Relaxed structures from a DFT study of these cases:
- an antiparallel bilayer of PtS2 in AbC AcB stacking; at -4% biaxial strain, sites lettered from the bottom, anions in capitals
- an antiparallel bilayer of PtS2 midway between AbC AcB and AbC BaC stacking; at -4% biaxial strain, sites lettered from the bottom, anions in capitals
- an antiparallel bilayer of PtS2 in AbC CbA stacking; at -4% biaxial strain, sites lettered from the bottom, anions in capitals
- an antiparallel bilayer of PtS2 sliding from AbC AcB to AbC BaC stacking; at -4% biaxial strain, sites lettered from the bottom, anions in capitals
- an antiparallel bilayer of PtS2 with its upper layer shifted 1/6 of the cell's long diagonal from AbC CbA stacking; at -4% biaxial strain, sites lettered from the bottom, anions in capitals
- an antiparallel bilayer of PtS2 with its upper layer shifted 5/12 of the cell's long diagonal from AbC CbA stacking; at -4% biaxial strain, sites lettered from the bottom, anions in capitals

They can include metastable forms, forms that only their symmetry keeps from distorting, and reference structures, such as a clean host or a free molecule. Many lattices were held, and may come from another functional.

A free-standing sheet (1 Pt and 2 S atoms), relaxed in r2SCAN+rVV10:
3
Lattice="2.9325 -1.6931 0 2.9325 1.6931 0 0 0 17" pbc="T T F"
S 0 0 7.172
Pt 1.955 0 8.5
S 3.91 0 9.828

A free-standing sheet (2 Pt and 4 S atoms), relaxed in r2SCAN+rVV10:
6
Lattice="2.9325 -1.6931 0 2.9325 1.6931 0 0 0 23" pbc="T T F"
S 0 0 6.97
Pt 1.955 0 8.299
S 3.91 0 9.628
S 3.91 0 13.372
Pt 1.955 0 14.701
S 0 0 16.03

A free-standing sheet (2 Pt and 4 S atoms), relaxed in r2SCAN+rVV10 with the layers' lateral shift held:
6
Lattice="2.9325 -1.6931 0 2.9325 1.6931 0 0 0 23" pbc="T T F"
S 0.002 0 7.109
Pt 1.957 0 8.438
S 3.907 0 9.766
S 4.89 0 13.233
Pt 2.932 0 14.562
S 0.976 0 15.891

A free-standing sheet (2 Pt and 4 S atoms), relaxed in r2SCAN+rVV10:
6
Lattice="2.9325 -1.6931 0 2.9325 1.6931 0 0 0 23" pbc="T T F"
S 0 0 7.316
Pt 1.955 0 8.648
S 3.91 0 9.972
S 0 0 13.027
Pt 3.91 0 14.353
S 1.955 0 15.684

A free-standing sheet (2 Pt and 4 S atoms), relaxed in r2SCAN+rVV10 with the layers' lateral shift held:
6
Lattice="2.9325 -1.6931 0 2.9325 1.6931 0 0 0 23" pbc="T T F"
S 0 0 7.281
Pt 1.954 0 8.612
S 3.912 0 9.937
S 0.488 0 13.062
Pt 4.399 0 14.389
S 2.445 0 15.719

A free-standing sheet (2 Pt and 4 S atoms), relaxed in r2SCAN+rVV10 with the layers' lateral shift held:
6
Lattice="2.9325 -1.6931 0 2.9325 1.6931 0 0 0 23" pbc="T T F"
S 0 0 7.253
Pt 1.954 0 8.583
S 3.911 0 9.91
S 0.978 0 13.09
Pt 4.887 0 14.417
S 2.933 0 15.747

A free-standing sheet (1 Pt and 2 S atoms), relaxed in r2SCAN+rVV10:
3
Lattice="2.912 -1.6931 0 2.912 1.6931 0 0 0 17" pbc="T T F"
S 5.819 0 7.164
Pt 1.941 0 8.5
S 3.888 0 9.836

A free-standing sheet (1 Pt and 2 S atoms), relaxed in r2SCAN+rVV10:
3
Lattice="2.9531 -1.6931 0 2.9531 1.6931 0 0 0 17" pbc="T T F"
S 0.005 0 7.179
Pt 1.969 0 8.5
S 3.932 0 9.821

A free-standing sheet (1 Pt and 2 S atoms), relaxed in rev-vdW-DF2:
3
Lattice="2.9485 -1.7023 0 2.9485 1.7023 0 0 0 17" pbc="T T F"
S 0 0 7.168
Pt 1.966 0 8.5
S 3.931 0 9.832

A free-standing sheet (2 Pt and 4 S atoms), relaxed in rev-vdW-DF2:
6
Lattice="2.9485 -1.7023 0 2.9485 1.7023 0 0 0 23" pbc="T T F"
S 0 0 7
Pt 1.966 0 8.333
S 3.931 0 9.667
S 3.931 0 13.333
Pt 1.966 0 14.667
S 0 0 16

A free-standing sheet (2 Pt and 4 S atoms), relaxed in rev-vdW-DF2 with the layers' lateral shift held:
6
Lattice="2.9485 -1.7023 0 2.9485 1.7023 0 0 0 23" pbc="T T F"
S 0.001 0 7.138
Pt 1.967 0 8.472
S 3.928 0 9.805
S 4.917 0 13.195
Pt 2.947 0 14.528
S 0.981 0 15.862

A free-standing sheet (2 Pt and 4 S atoms), relaxed in rev-vdW-DF2:
6
Lattice="2.9485 -1.7023 0 2.9485 1.7023 0 0 0 23" pbc="T T F"
S 0 0 7.37
Pt 1.966 0 8.708
S 3.931 0 10.035
S 0 0 12.963
Pt 3.931 0 14.294
S 1.966 0 15.63

A free-standing sheet (2 Pt and 4 S atoms), relaxed in rev-vdW-DF2 with the layers' lateral shift held:
6
Lattice="2.9485 -1.7023 0 2.9485 1.7023 0 0 0 23" pbc="T T F"
S 0 0 7.33
Pt 1.964 0 8.666
S 3.933 0 9.995
S 0.49 0 13.003
Pt 4.423 0 14.335
S 2.458 0 15.67

A free-standing sheet (2 Pt and 4 S atoms), relaxed in rev-vdW-DF2 with the layers' lateral shift held:
6
Lattice="2.9485 -1.7023 0 2.9485 1.7023 0 0 0 23" pbc="T T F"
S 0.001 0 7.299
Pt 1.965 0 8.635
S 3.932 0 9.966
S 0.983 0 13.034
Pt 4.913 0 14.365
S 2.949 0 15.701

A free-standing sheet (1 Pt and 2 S atoms), relaxed in rev-vdW-DF2:
3
Lattice="2.9279 -1.7023 0 2.9279 1.7023 0 0 0 17" pbc="T T F"
S 5.85 0 7.16
Pt 1.952 0 8.5
S 3.909 0 9.84

A free-standing sheet (1 Pt and 2 S atoms), relaxed in rev-vdW-DF2:
3
Lattice="2.9692 -1.7023 0 2.9692 1.7023 0 0 0 17" pbc="T T F"
S 0.005 0 7.175
Pt 1.979 0 8.5
S 3.954 0 9.825

A free-standing sheet (1 Pt and 2 S atoms), relaxed in optB86b-vdW:
3
Lattice="2.9463 -1.7011 0 2.9463 1.7011 0 0 0 17" pbc="T T F"
S 0 0 7.167
Pt 1.964 0 8.5
S 3.928 0 9.833

A free-standing sheet (2 Pt and 4 S atoms), relaxed in optB86b-vdW:
6
Lattice="2.9463 -1.7011 0 2.9463 1.7011 0 0 0 23" pbc="T T F"
S 0 0 6.999
Pt 1.964 0 8.333
S 3.928 0 9.668
S 3.928 0 13.332
Pt 1.964 0 14.667
S 0 0 16.001

A free-standing sheet (2 Pt and 4 S atoms), relaxed in optB86b-vdW with the layers' lateral shift held:
6
Lattice="2.9463 -1.7011 0 2.9463 1.7011 0 0 0 23" pbc="T T F"
S 0.002 0 7.133
Pt 1.966 0 8.468
S 3.925 0 9.802
S 4.913 0 13.198
Pt 2.945 0 14.532
S 0.98 0 15.867

A free-standing sheet (2 Pt and 4 S atoms), relaxed in optB86b-vdW:
6
Lattice="2.9463 -1.7011 0 2.9463 1.7011 0 0 0 23" pbc="T T F"
S 0 0 7.361
Pt 1.964 0 8.699
S 3.928 0 10.028
S 0 0 12.97
Pt 3.928 0 14.302
S 1.964 0 15.639

A free-standing sheet (2 Pt and 4 S atoms), relaxed in optB86b-vdW with the layers' lateral shift held:
6
Lattice="2.9463 -1.7011 0 2.9463 1.7011 0 0 0 23" pbc="T T F"
S 0 0 7.322
Pt 1.963 0 8.659
S 3.93 0 9.99
S 0.49 0 13.009
Pt 4.419 0 14.342
S 2.456 0 15.678

A free-standing sheet (2 Pt and 4 S atoms), relaxed in optB86b-vdW with the layers' lateral shift held:
6
Lattice="2.9463 -1.7011 0 2.9463 1.7011 0 0 0 23" pbc="T T F"
S 0.001 0 7.292
Pt 1.963 0 8.628
S 3.929 0 9.96
S 0.983 0 13.04
Pt 4.909 0 14.372
S 2.947 0 15.708

A free-standing sheet (1 Pt and 2 S atoms), relaxed in optB86b-vdW:
3
Lattice="2.9257 -1.7011 0 2.9257 1.7011 0 0 0 17" pbc="T T F"
S 5.846 0 7.159
Pt 1.95 0 8.5
S 3.906 0 9.841

A free-standing sheet (1 Pt and 2 S atoms), relaxed in optB86b-vdW:
3
Lattice="2.9669 -1.7011 0 2.9669 1.7011 0 0 0 17" pbc="T T F"
S 0.005 0 7.174
Pt 1.978 0 8.5
S 3.951 0 9.826

A free-standing sheet (1 Pt and 2 S atoms), relaxed in LDA:
3
Lattice="2.9253 -1.6889 0 2.9253 1.6889 0 0 0 17" pbc="T T F"
S 0 0 7.197
Pt 1.95 0 8.5
S 3.9 0 9.803

A free-standing sheet (2 Pt and 4 S atoms), relaxed in LDA:
6
Lattice="2.9253 -1.6889 0 2.9253 1.6889 0 0 0 23" pbc="T T F"
S 0 0 7.06
Pt 1.95 0 8.363
S 3.9 0 9.668
S 3.9 0 13.332
Pt 1.95 0 14.637
S 0 0 15.94

A free-standing sheet (2 Pt and 4 S atoms), relaxed in LDA with the layers' lateral shift held:
6
Lattice="2.9253 -1.6889 0 2.9253 1.6889 0 0 0 23" pbc="T T F"
S 0.001 0 7.22
Pt 1.952 0 8.524
S 3.898 0 9.828
S 4.878 0 13.172
Pt 2.924 0 14.476
S 0.974 0 15.78

A free-standing sheet (2 Pt and 4 S atoms), relaxed in LDA:
6
Lattice="2.9253 -1.6889 0 2.9253 1.6889 0 0 0 23" pbc="T T F"
S 0 0 7.51
Pt 1.95 0 8.82
S 3.9 0 10.117
S 0 0 12.88
Pt 3.9 0 14.183
S 1.95 0 15.49

A free-standing sheet (2 Pt and 4 S atoms), relaxed in LDA with the layers' lateral shift held:
6
Lattice="2.9253 -1.6889 0 2.9253 1.6889 0 0 0 23" pbc="T T F"
S 0 0 7.461
Pt 1.948 0 8.769
S 3.902 0 10.069
S 0.487 0 12.93
Pt 4.388 0 14.232
S 2.439 0 15.539

A free-standing sheet (2 Pt and 4 S atoms), relaxed in LDA with the layers' lateral shift held:
6
Lattice="2.9253 -1.6889 0 2.9253 1.6889 0 0 0 23" pbc="T T F"
S 0.001 0 7.422
Pt 1.949 0 8.729
S 3.901 0 10.031
S 0.976 0 12.969
Pt 4.874 0 14.271
S 2.926 0 15.578

A free-standing sheet (1 Pt and 2 S atoms), relaxed in LDA:
3
Lattice="2.9048 -1.6889 0 2.9048 1.6889 0 0 0 17" pbc="T T F"
S 5.804 0 7.189
Pt 1.937 0 8.5
S 3.879 0 9.811

A free-standing sheet (1 Pt and 2 S atoms), relaxed in LDA:
3
Lattice="2.9458 -1.6889 0 2.9458 1.6889 0 0 0 17" pbc="T T F"
S 0.005 0 7.205
Pt 1.964 0 8.5
S 3.922 0 9.795

A free-standing sheet (2 Pt and 4 S atoms), relaxed in r2SCAN+rVV10 with the layers' lateral shift held:
6
Lattice="2.9325 -1.6931 0 2.9325 1.6931 0 0 0 23" pbc="T T F"
S 2.933 1.691 7.189
Pt 1.954 -0.001 8.519
S 3.91 0.003 9.847
S 0.978 0.42 13.153
Pt 4.887 0.425 14.481
S 2.933 0.425 15.811
